Relaxed structures from a DFT study of these cases:
- a top Al atom (originally bonded to 3 O) carrying 2 acac (the surface has 2 H on its O atoms) on bare α-Al2O3(0001)
- a top Al atom (originally bonded to 3 O) carrying 3 acac (the surface has 3 H on its O atoms) on bare α-Al2O3(0001)
- the etch reaction 1/2 Al2O3(s) + 3 Hacac(g) → Al(acac)3(g) + 1.5 H2O(g) of bulk Al2O3 (R-3c)
- the reaction Al(acac)2* + Hacac(g) → Al(acac)3* + H* (on O) at a top Al atom (originally bonded to 3 O) on bare α-Al2O3(0001)
- the reaction Al* + 3 Hacac(g) → Al vacancy holding 3 H + Al(acac)3(g) at a top Al atom (originally bonded to 3 O) on bare α-Al2O3(0001)
- the reaction Al(acac)3* + 3 H* (on O) → Al vacancy holding 3 H + Al(acac)3(g) at a top Al atom (originally bonded to 3 O) on bare α-Al2O3(0001)

They can include metastable forms and reference structures, such as a clean host or a free molecule. Learned potentials proposed many of the starting structures, and made any amorphous part.

A slab (Al56C15H24O90), relaxed in r2SCAN+rVV10 with the first 35 atoms held:
185
Lattice="12.5758 0 0 -6.2879 10.891 0 0 0 27.5" pbc="T T F"
Al 0.001 0 6
Al 8.085 1.556 6
Al 3.594 3.112 6
Al -0.897 4.668 6
Al 7.187 6.224 6
Al 2.696 7.78 6
Al -1.796 9.335 6
O 11.002 0.59 6.137
O 1.299 1.069 6.137
O 3.871 1.453 6.137
O 6.511 2.146 6.137
O 9.383 2.625 6.137
O -0.621 3.009 6.137
O 2.019 3.702 6.137
O 4.892 4.181 6.137
O 7.464 4.565 6.137
O -2.472 5.258 6.137
O 0.401 5.737 6.137
O 2.972 6.121 6.137
O 5.612 6.814 6.137
O -4.091 7.293 6.137
O -1.519 7.677 6.137
O 1.121 8.369 6.137
O 3.994 8.848 6.137
O 6.565 9.233 6.137
O -3.37 9.925 6.137
O -0.498 10.404 6.137
O 2.074 10.789 6.137
Al 5.391 1.038 7.002
Al 0.899 2.594 7.002
Al 8.984 4.149 7.002
Al 4.492 5.705 7.002
Al 0.001 7.261 7.002
Al -4.491 8.817 7.002
Al 3.594 10.373 7.002
Al 2.694 0.52 7.286
Al 10.79 2.079 7.274
Al 6.286 3.644 7.283
Al 1.801 5.188 7.288
Al -2.698 6.741 7.283
Al 5.394 8.29 7.29
Al 0.893 9.845 7.281
O 4.286 0.057 8.289
O 6.812 0.548 8.299
O 9.582 0.927 8.279
O -0.216 1.597 8.284
O 2.327 2.114 8.308
O 5.1 2.476 8.291
O 7.86 3.17 8.275
O 10.379 3.655 8.266
O 0.63 4.039 8.269
O 3.376 4.75 8.279
O 5.886 5.235 8.273
O 8.693 5.595 8.271
O -1.107 6.289 8.27
O 1.395 6.789 8.279
O 4.193 7.186 8.313
O 6.969 7.847 8.27
O -3.089 8.337 8.274
O -0.291 8.727 8.297
O 2.482 9.398 8.291
O 4.996 9.907 8.274
O -4.761 10.266 8.273
Al -0.881 4.661 9.137
Al 8.089 1.585 9.156
Al 3.606 3.163 9.202
Al 7.171 6.224 9.187
Al 2.661 7.766 9.213
Al -1.82 9.321 9.189
Al -6.247 10.873 9.178
Al 5.382 1.02 9.523
Al 3.604 10.36 9.473
Al 0.941 2.589 9.623
Al 8.975 4.152 9.602
Al 4.495 5.741 9.647
Al 0.01 7.254 9.616
Al -4.507 8.813 9.616
O -0.609 3.221 10.396
O 4.704 4.079 10.447
O 7.475 4.771 10.447
O -2.259 5.134 10.401
O 8.302 7.178 10.429
O 11.084 0.445 10.521
O 1.109 0.946 10.462
O 6.674 1.995 10.471
O 9.17 2.491 10.462
O 2.242 3.588 10.492
O 0.215 5.639 10.482
O 2.958 6.361 10.5
O 5.817 6.728 10.476
O -1.533 7.878 10.463
O 1.301 8.259 10.476
O 6.56 9.452 10.453
O -3.191 9.772 10.499
O -0.68 10.355 10.54
O 8.494 0.049 10.61
O 3.957 1.588 10.599
O 3.814 8.861 10.573
Al 10.834 2.121 11.343
Al -2.728 6.687 11.258
Al 6.263 3.698 11.431
Al 2.645 0.503 11.545
Al 1.804 5.181 11.547
Al 5.475 8.256 11.559
Al 0.882 9.784 11.562
Al 8.044 1.566 11.746
Al -0.879 4.653 11.708
Al 7.267 6.192 11.825
Al -1.853 9.266 11.799
Al -6.267 10.877 11.784
Al 3.566 3.158 11.86
Al 2.679 7.708 11.851
Al 3.6 10.248 12.024
Al 5.323 1.007 12.222
O -0.416 1.56 12.529
O 10.513 3.525 12.502
H 9.62 3.917 12.522
O 6.923 0.456 12.589
O 9.612 1.068 12.631
O 5.143 2.682 12.6
O 7.713 3.099 12.588
O 0.613 4.222 12.569
O 6.08 5.107 12.565
O 8.84 5.761 12.551
O -1.333 6.166 12.635
O 4.245 7.321 12.617
O -0.303 8.85 12.596
O 2.303 9.281 12.648
O 5.158 9.787 12.611
O -4.778 10.436 12.632
O -2.23 10.808 12.646
O 2.388 2.037 12.669
O 3.26 4.71 12.687
O 1.5 6.667 12.71
O 6.891 7.767 12.665
O -2.932 8.096 12.724
Al -0.054 7.244 13.137
Al 0.811 2.619 13.174
Al 4.597 5.726 13.191
Al -4.457 8.854 13.24
H 7.243 3.058 13.425
H 9.9 1.419 13.486
Al -2.738 6.399 13.874
H 2.873 1.057 14.566
O -1.13 7.473 14.747
H 7.856 4.471 14.793
H 1.218 8.903 14.801
H 0.011 0.197 14.874
O 0.204 2.77 14.89
O -2.14 4.917 14.902
O 5.282 5.978 14.881
H 4.076 8.394 14.91
O -3.809 9.306 14.91
O 8.368 6.738 14.954
C 9.86 3.862 15.31
C -2.903 10.08 15.346
C -0.8 2.118 15.352
C -0.802 8.581 15.383
C 3.036 0.618 15.56
C 10.494 2.626 15.591
H 7.959 2.877 15.603
C 8.371 3.884 15.552
C 11.997 0.662 15.666
C 5.396 6.969 15.668
C 0.656 8.645 15.714
C -1.584 9.677 15.688
H 11.065 0.113 15.783
C 4.195 7.839 15.851
H 9.818 1.892 16.011
H 3.302 7.224 15.971
H 2.096 0.699 16.103
H 3.817 1.177 16.069
C 7.92 7.014 16.121
H 0.996 7.67 16.065
H -1.017 10.461 16.17
C 6.57 7.246 16.405
H 8.17 4.371 16.512
H 0.882 9.408 16.457
H -0.013 0.584 16.6
H 4.297 8.539 16.678
H -3.027 8.05 17.035
H -2.979 6.31 17.207
C -3.65 7.173 17.221
H 6.401 7.794 17.325
H -4.113 7.259 18.202

A slab (Al56C15H24O90), relaxed in r2SCAN+rVV10 with the first 35 atoms held:
185
Lattice="12.5758 0 0 -6.2879 10.891 0 0 0 27.5" pbc="T T F"
Al 0.001 0 6
Al 8.085 1.556 6
Al 3.594 3.112 6
Al -0.897 4.668 6
Al 7.187 6.224 6
Al 2.696 7.78 6
Al -1.796 9.335 6
O 11.002 0.59 6.137
O 1.299 1.069 6.137
O 3.871 1.453 6.137
O 6.511 2.146 6.137
O 9.383 2.625 6.137
O -0.621 3.009 6.137
O 2.019 3.702 6.137
O 4.892 4.181 6.137
O 7.464 4.565 6.137
O -2.472 5.258 6.137
O 0.401 5.737 6.137
O 2.972 6.121 6.137
O 5.612 6.814 6.137
O -4.091 7.293 6.137
O -1.519 7.677 6.137
O 1.121 8.369 6.137
O 3.994 8.848 6.137
O 6.565 9.233 6.137
O -3.37 9.925 6.137
O -0.498 10.404 6.137
O 2.074 10.789 6.137
Al 5.391 1.038 7.002
Al 0.899 2.594 7.002
Al 8.984 4.149 7.002
Al 4.492 5.705 7.002
Al 0.001 7.261 7.002
Al -4.491 8.817 7.002
Al 3.594 10.373 7.002
Al 2.688 0.519 7.285
Al 10.786 2.073 7.279
Al 6.295 3.641 7.281
Al 1.796 5.193 7.284
Al -2.697 6.739 7.281
Al 5.392 8.295 7.289
Al 0.899 9.846 7.284
O 4.278 0.067 8.3
O 6.796 0.563 8.292
O 9.595 0.922 8.271
O -0.202 1.603 8.281
O 2.335 2.114 8.312
O 5.085 2.486 8.291
O 7.853 3.152 8.284
O 10.382 3.659 8.26
O 0.633 4.039 8.273
O 3.374 4.758 8.278
O 5.883 5.228 8.279
O 8.698 5.594 8.264
O -1.106 6.288 8.274
O 1.395 6.792 8.28
O 4.197 7.175 8.307
O 6.97 7.844 8.267
O -3.09 8.338 8.273
O -0.296 8.736 8.305
O 2.481 9.394 8.28
O 4.996 9.895 8.273
O -4.765 10.266 8.276
Al -0.881 4.652 9.141
Al 8.114 1.542 9.193
Al 3.589 3.186 9.171
Al 7.182 6.228 9.171
Al 2.673 7.778 9.204
Al -1.83 9.32 9.191
Al -6.268 10.874 9.181
Al 5.388 1.043 9.483
Al 3.604 10.355 9.528
Al 0.918 2.575 9.63
Al 8.991 4.129 9.594
Al 4.495 5.747 9.642
Al 0.01 7.255 9.615
Al -4.508 8.819 9.614
O 9.17 2.498 10.443
O -0.623 3.212 10.412
O 7.486 4.789 10.417
O -2.259 5.12 10.41
O 8.299 7.182 10.426
O 8.416 0.073 10.506
O 11.149 0.448 10.479
O 1.146 0.941 10.466
O 6.608 2.006 10.522
O 2.238 3.583 10.484
O 4.697 4.058 10.461
O 0.215 5.641 10.485
O 2.957 6.346 10.499
O 5.817 6.725 10.474
O -1.537 7.878 10.467
O 1.302 8.262 10.472
O 3.808 8.818 10.549
O 6.566 9.444 10.456
O -3.184 9.771 10.503
O -0.684 10.401 10.554
O 4.005 1.598 10.678
Al 6.326 3.72 11.344
Al -2.74 6.666 11.256
Al 10.798 2.057 11.411
Al 1.795 5.208 11.545
Al 5.447 8.278 11.531
Al 0.911 9.811 11.531
Al 2.653 0.488 11.575
Al -0.878 4.636 11.703
Al 8.123 1.58 11.825
Al 3.515 3.17 11.812
Al 7.233 6.219 11.809
Al 2.684 7.74 11.817
Al -1.865 9.241 11.817
Al -6.253 10.879 11.769
Al 5.362 0.912 12.029
Al 3.609 10.342 12.314
O -0.363 1.551 12.536
O 10.518 3.536 12.505
O 6.041 5.086 12.524
O 8.791 5.75 12.546
O 6.938 0.464 12.583
O 9.648 1.122 12.598
O 7.646 3.129 12.576
H 8.339 3.812 12.646
O 0.628 4.231 12.573
O -1.344 6.157 12.637
O 4.232 7.345 12.615
O -0.291 8.852 12.57
O 5.19 9.781 12.623
O -4.77 10.423 12.638
O -2.207 10.802 12.645
O 2.414 2.043 12.689
O 5.128 2.619 12.653
O 3.272 4.695 12.694
O 1.509 6.685 12.697
O 6.863 7.767 12.662
O -2.948 8.075 12.731
O 2.298 9.291 12.653
Al -0.057 7.246 13.12
Al 0.833 2.625 13.174
Al 4.586 5.757 13.168
Al -4.476 8.838 13.247
H 10.64 3.223 13.402
H 5.505 2.916 13.487
Al -2.764 6.364 13.861
H 2.877 1.042 14.587
O -1.117 7.481 14.737
H 0.059 0.268 14.846
H 7.831 4.388 14.819
H 1.196 8.988 14.759
O 0.178 2.828 14.881
O -2.168 4.927 14.932
O 5.274 5.956 14.858
O 8.339 6.725 14.944
O -3.819 9.284 14.916
H 3.913 8.238 15
C -0.804 2.157 15.366
C 9.842 3.879 15.395
C -0.796 8.588 15.37
C -2.916 10.059 15.359
H 11.045 0.138 15.619
C 3.011 0.595 15.582
C 11.984 0.689 15.612
C 8.354 3.876 15.625
C 10.502 2.664 15.679
H 7.975 2.86 15.708
C 5.374 6.916 15.689
C 0.666 8.685 15.677
C -1.594 9.67 15.694
C 4.139 7.719 15.941
H 1.043 7.71 15.989
H 2.055 0.667 16.099
H 3.775 1.148 16.122
H 9.832 1.905 16.058
C 7.902 6.989 16.114
H 3.299 7.052 16.146
H -1.033 10.46 16.174
C 6.549 7.208 16.411
H 0.884 9.43 16.439
H -0.11 0.558 16.587
H 8.122 4.409 16.553
H 4.255 8.446 16.743
H -3.034 8.019 17.013
H -2.998 6.28 17.199
C -3.663 7.148 17.21
H 6.382 7.747 17.337
H -4.121 7.245 18.191

A slab (Al56C15H24O90), relaxed in r2SCAN+rVV10 with the first 35 atoms held:
185
Lattice="12.5758 0 0 -6.2879 10.891 0 0 0 27.5" pbc="T T F"
Al 0.001 0 6
Al 8.085 1.556 6
Al 3.594 3.112 6
Al -0.897 4.668 6
Al 7.187 6.224 6
Al 2.696 7.78 6
Al -1.796 9.335 6
O 11.002 0.59 6.137
O 1.299 1.069 6.137
O 3.871 1.453 6.137
O 6.511 2.146 6.137
O 9.383 2.625 6.137
O -0.621 3.009 6.137
O 2.019 3.702 6.137
O 4.892 4.181 6.137
O 7.464 4.565 6.137
O -2.472 5.258 6.137
O 0.401 5.737 6.137
O 2.972 6.121 6.137
O 5.612 6.814 6.137
O -4.091 7.293 6.137
O -1.519 7.677 6.137
O 1.121 8.369 6.137
O 3.994 8.848 6.137
O 6.565 9.233 6.137
O -3.37 9.925 6.137
O -0.498 10.404 6.137
O 2.074 10.789 6.137
Al 5.391 1.038 7.002
Al 0.899 2.594 7.002
Al 8.984 4.149 7.002
Al 4.492 5.705 7.002
Al 0.001 7.261 7.002
Al -4.491 8.817 7.002
Al 3.594 10.373 7.002
Al 2.687 0.519 7.285
Al 10.786 2.072 7.281
Al 6.294 3.64 7.279
Al 1.796 5.193 7.283
Al -2.696 6.739 7.28
Al 5.392 8.297 7.29
Al 0.9 9.846 7.284
O 4.274 0.065 8.299
O 6.792 0.565 8.29
O 9.596 0.926 8.275
O -0.202 1.604 8.28
O 2.334 2.113 8.311
O 5.083 2.485 8.291
O 7.854 3.151 8.287
O 10.381 3.657 8.261
O 0.633 4.04 8.27
O 3.374 4.758 8.276
O 5.885 5.225 8.279
O 8.695 5.593 8.263
O -1.104 6.289 8.27
O 1.399 6.795 8.278
O 4.201 7.172 8.302
O 6.972 7.842 8.271
O -3.091 8.335 8.274
O -0.296 8.736 8.304
O 2.481 9.398 8.28
O 4.995 9.897 8.275
O -4.767 10.264 8.277
Al -0.879 4.651 9.137
Al 8.113 1.539 9.193
Al 3.585 3.186 9.169
Al 7.181 6.224 9.169
Al 2.682 7.785 9.2
Al -1.831 9.321 9.189
Al -6.273 10.876 9.182
Al 5.382 1.042 9.483
Al 0.916 2.573 9.631
Al 8.992 4.127 9.588
Al 4.494 5.746 9.637
Al 0.018 7.259 9.609
Al -4.512 8.816 9.615
Al 3.604 10.359 9.55
O -0.615 3.215 10.414
O 7.49 4.782 10.424
O -2.257 5.13 10.394
O 8.304 7.171 10.436
O 8.399 0.085 10.495
O 11.149 0.458 10.49
O 1.143 0.938 10.464
O 6.599 2.009 10.523
O 9.159 2.51 10.467
O 2.239 3.582 10.479
O 4.692 4.058 10.454
O 0.225 5.646 10.478
O 2.961 6.344 10.495
O 5.821 6.718 10.471
O -1.533 7.881 10.46
O 1.305 8.267 10.471
O 3.81 8.797 10.532
O 6.561 9.441 10.458
O -3.189 9.763 10.504
O -0.691 10.399 10.55
O 3.997 1.592 10.679
Al -2.72 6.668 11.246
Al 6.3 3.714 11.323
Al 10.79 2.079 11.46
Al 1.812 5.214 11.542
Al 5.448 8.276 11.523
Al 0.911 9.814 11.521
Al 2.642 0.486 11.578
Al -0.838 4.64 11.69
Al 0.024 0 11.765
Al 8.109 1.574 11.818
Al 3.495 3.16 11.818
Al 7.244 6.208 11.802
Al 2.697 7.748 11.805
Al -1.866 9.237 11.812
Al 5.348 0.907 12.033
Al 3.614 10.359 12.432
O -0.373 1.558 12.543
O -2.007 3.569 12.536
H 9.741 4.071 12.507
O 6.049 5.078 12.52
O 6.927 0.456 12.578
O 9.624 1.137 12.619
O 7.562 3.089 12.601
O 0.651 4.238 12.569
O 8.814 5.694 12.565
O -1.335 6.169 12.614
O 4.238 7.346 12.614
O -0.291 8.854 12.564
O 5.195 9.778 12.635
O -4.781 10.418 12.634
O -2.218 10.79 12.646
O 2.391 2.038 12.687
O 5.088 2.605 12.658
O 3.281 4.697 12.688
O 1.522 6.693 12.69
O 6.871 7.753 12.657
O -2.955 8.055 12.723
O 2.3 9.294 12.655
H 8.078 3.857 12.868
Al -0.044 7.249 13.108
Al 0.814 2.634 13.196
Al 4.593 5.757 13.164
Al -4.48 8.836 13.245
H 5.489 2.909 13.478
Al -2.732 6.396 13.872
H 2.885 1.044 14.566
O -1.119 7.483 14.721
O 5.288 5.951 14.85
H 1.206 8.96 14.768
H -0.004 0.251 14.865
O 0.233 2.818 14.908
H 7.862 4.491 14.853
O -2.137 4.963 14.927
O 8.346 6.745 14.931
O -3.801 9.287 14.904
H 3.853 8.165 15.063
C -2.901 10.066 15.346
C -0.77 2.175 15.397
C 9.888 3.896 15.356
C -0.792 8.585 15.366
H 8.013 2.848 15.506
C 3.03 0.601 15.561
C 8.392 3.865 15.566
C 12.011 0.711 15.68
C 10.546 2.696 15.688
C 5.381 6.891 15.703
C 0.668 8.661 15.682
C -1.581 9.671 15.689
H 11.07 0.181 15.809
H 1.032 7.681 15.993
C 4.13 7.657 15.996
H 2.078 0.679 16.084
H 3.799 1.157 16.093
H 9.868 1.95 16.079
C 7.912 6.985 16.108
H 3.32 6.964 16.233
H -1.018 10.456 16.175
C 6.558 7.191 16.415
H 0.892 9.403 16.446
H 0.019 0.603 16.6
H 8.165 4.259 16.563
H 4.249 8.389 16.792
H -3.044 8.024 17.027
H -2.965 6.282 17.157
C -3.649 7.132 17.201
H 6.394 7.713 17.351
H -4.103 7.189 18.188

A slab (Al56C15H24O90), relaxed in r2SCAN+rVV10 with the first 35 atoms held:
185
Lattice="12.5758 0 0 -6.2879 10.891 0 0 0 27.5" pbc="T T F"
Al 0.001 0 6
Al 8.085 1.556 6
Al 3.594 3.112 6
Al -0.897 4.668 6
Al 7.187 6.224 6
Al 2.696 7.78 6
Al -1.796 9.335 6
O 11.002 0.59 6.137
O 1.299 1.069 6.137
O 3.871 1.453 6.137
O 6.511 2.146 6.137
O 9.383 2.625 6.137
O -0.621 3.009 6.137
O 2.019 3.702 6.137
O 4.892 4.181 6.137
O 7.464 4.565 6.137
O -2.472 5.258 6.137
O 0.401 5.737 6.137
O 2.972 6.121 6.137
O 5.612 6.814 6.137
O -4.091 7.293 6.137
O -1.519 7.677 6.137
O 1.121 8.369 6.137
O 3.994 8.848 6.137
O 6.565 9.233 6.137
O -3.37 9.925 6.137
O -0.498 10.404 6.137
O 2.074 10.789 6.137
Al 5.391 1.038 7.002
Al 0.899 2.594 7.002
Al 8.984 4.149 7.002
Al 4.492 5.705 7.002
Al 0.001 7.261 7.002
Al -4.491 8.817 7.002
Al 3.594 10.373 7.002
Al 2.698 0.525 7.284
Al 10.79 2.084 7.28
Al 6.282 3.639 7.284
Al 1.8 5.186 7.29
Al -2.692 6.734 7.284
Al 5.387 8.289 7.283
Al 0.895 9.847 7.283
O 4.273 0.043 8.304
O 6.811 0.543 8.304
O 9.585 0.927 8.284
O -0.223 1.602 8.28
O 2.309 2.109 8.291
O 5.101 2.465 8.287
O 7.862 3.182 8.274
O 10.374 3.672 8.28
O 0.621 4.043 8.269
O 3.379 4.737 8.275
O 5.887 5.228 8.265
O 8.691 5.614 8.291
O -1.113 6.288 8.271
O 1.394 6.784 8.277
O 4.192 7.184 8.293
O 6.975 7.843 8.268
O -3.086 8.348 8.276
O -0.282 8.721 8.28
O 2.494 9.4 8.288
O 5.017 9.902 8.296
O -4.772 10.263 8.278
Al 8.082 1.598 9.148
Al 0.039 0.011 9.199
Al 3.595 3.128 9.198
Al -0.879 4.673 9.172
Al 7.149 6.216 9.198
Al 2.665 7.76 9.205
Al -1.777 9.309 9.19
Al -4.492 8.805 9.494
Al 3.607 10.361 9.478
Al 5.368 1.018 9.58
Al 0.924 2.608 9.622
Al 8.993 4.171 9.618
Al 4.476 5.713 9.634
Al 0.016 7.247 9.627
O -0.619 3.232 10.402
O 4.703 4.056 10.438
O 5.793 6.702 10.443
O -1.523 7.881 10.45
O 11.114 0.441 10.516
O 1.087 0.958 10.462
O 3.887 1.623 10.537
O 6.695 1.998 10.464
O 9.18 2.494 10.462
O 2.223 3.6 10.473
O 7.481 4.783 10.456
O -2.263 5.169 10.457
O 0.192 5.638 10.488
O 2.958 6.356 10.471
O 8.306 7.242 10.481
O 1.307 8.265 10.456
O 6.656 9.392 10.536
O -0.698 10.308 10.519
O 8.502 0.043 10.626
O 3.827 8.852 10.564
O -3.275 9.75 10.564
Al 10.844 2.144 11.35
Al 6.254 3.669 11.411
Al -2.693 6.725 11.354
Al 1.788 5.173 11.535
Al 2.644 0.569 11.56
Al 5.401 8.2 11.567
Al 0.874 9.752 11.563
Al 8.053 1.564 11.736
Al -0.003 0.027 11.834
Al 3.557 3.15 11.822
Al -0.887 4.714 11.788
Al 7.239 6.128 11.847
Al 2.655 7.68 11.845
Al -1.8 9.277 11.804
Al 3.583 10.235 12.03
Al -4.521 8.824 12.132
O 10.505 3.536 12.519
H 9.603 3.905 12.522
O 6.959 0.444 12.626
Al 5.356 1.007 12.582
O 9.621 1.064 12.631
O -0.423 1.587 12.561
O 5.128 2.682 12.612
O 7.715 3.103 12.565
O 0.609 4.214 12.573
O 6.044 5.064 12.558
O 8.827 5.766 12.583
O 1.48 6.634 12.625
O 4.21 7.286 12.624
O 6.83 7.706 12.598
O -2.972 8.157 12.594
O -0.304 8.833 12.621
O 2.295 9.259 12.635
O 5.145 9.777 12.595
O -4.776 10.461 12.634
O 2.396 2.049 12.665
O 3.241 4.685 12.655
O -2.226 10.819 12.651
O -1.311 6.203 12.831
Al 0.833 2.631 13.199
Al 4.559 5.686 13.201
Al 0.054 7.289 13.344
H 7.316 3.16 13.435
H 9.936 1.399 13.484
Al -2.865 6.233 14.031
H -3.355 10.174 14.58
H -0.052 0.097 14.86
O 0.271 2.782 14.913
O 5.148 5.796 14.903
H 7.819 4.176 15.009
O -2.217 4.723 14.972
O -1.963 7.502 14.993
O 0.663 7.808 14.986
H 2.142 9.95 14.998
O 8.116 6.379 15.053
H 3.852 8.107 15.241
H -4.217 8.789 15.249
C -0.641 2.053 15.441
C 9.879 3.624 15.384
C -2.055 8.722 15.373
C -3.362 9.442 15.397
C 0.387 8.937 15.532
H 8.051 2.485 15.572
C 10.611 2.445 15.672
C 8.395 3.516 15.654
C -0.903 9.418 15.742
C -0.247 0.648 15.789
C 5.229 6.664 15.832
C 1.553 9.792 15.907
H 10.005 1.669 16.125
C 4.006 7.465 16.117
H -1.021 10.42 16.131
C 7.73 6.612 16.242
H 3.121 6.828 16.185
H 0.69 0.673 16.348
H -3.467 10.001 16.329
H 1.24 10.745 16.331
H 11.568 0.115 16.357
C 6.393 6.864 16.588
H 2.181 9.264 16.625
H 8.2 3.844 16.681
H 4.109 8.084 17.006
H -2.943 6.111 17.105
C -3.819 6.712 17.344
H -3.48 7.745 17.452
H 6.25 7.338 17.553
H 8.335 6.403 18.3
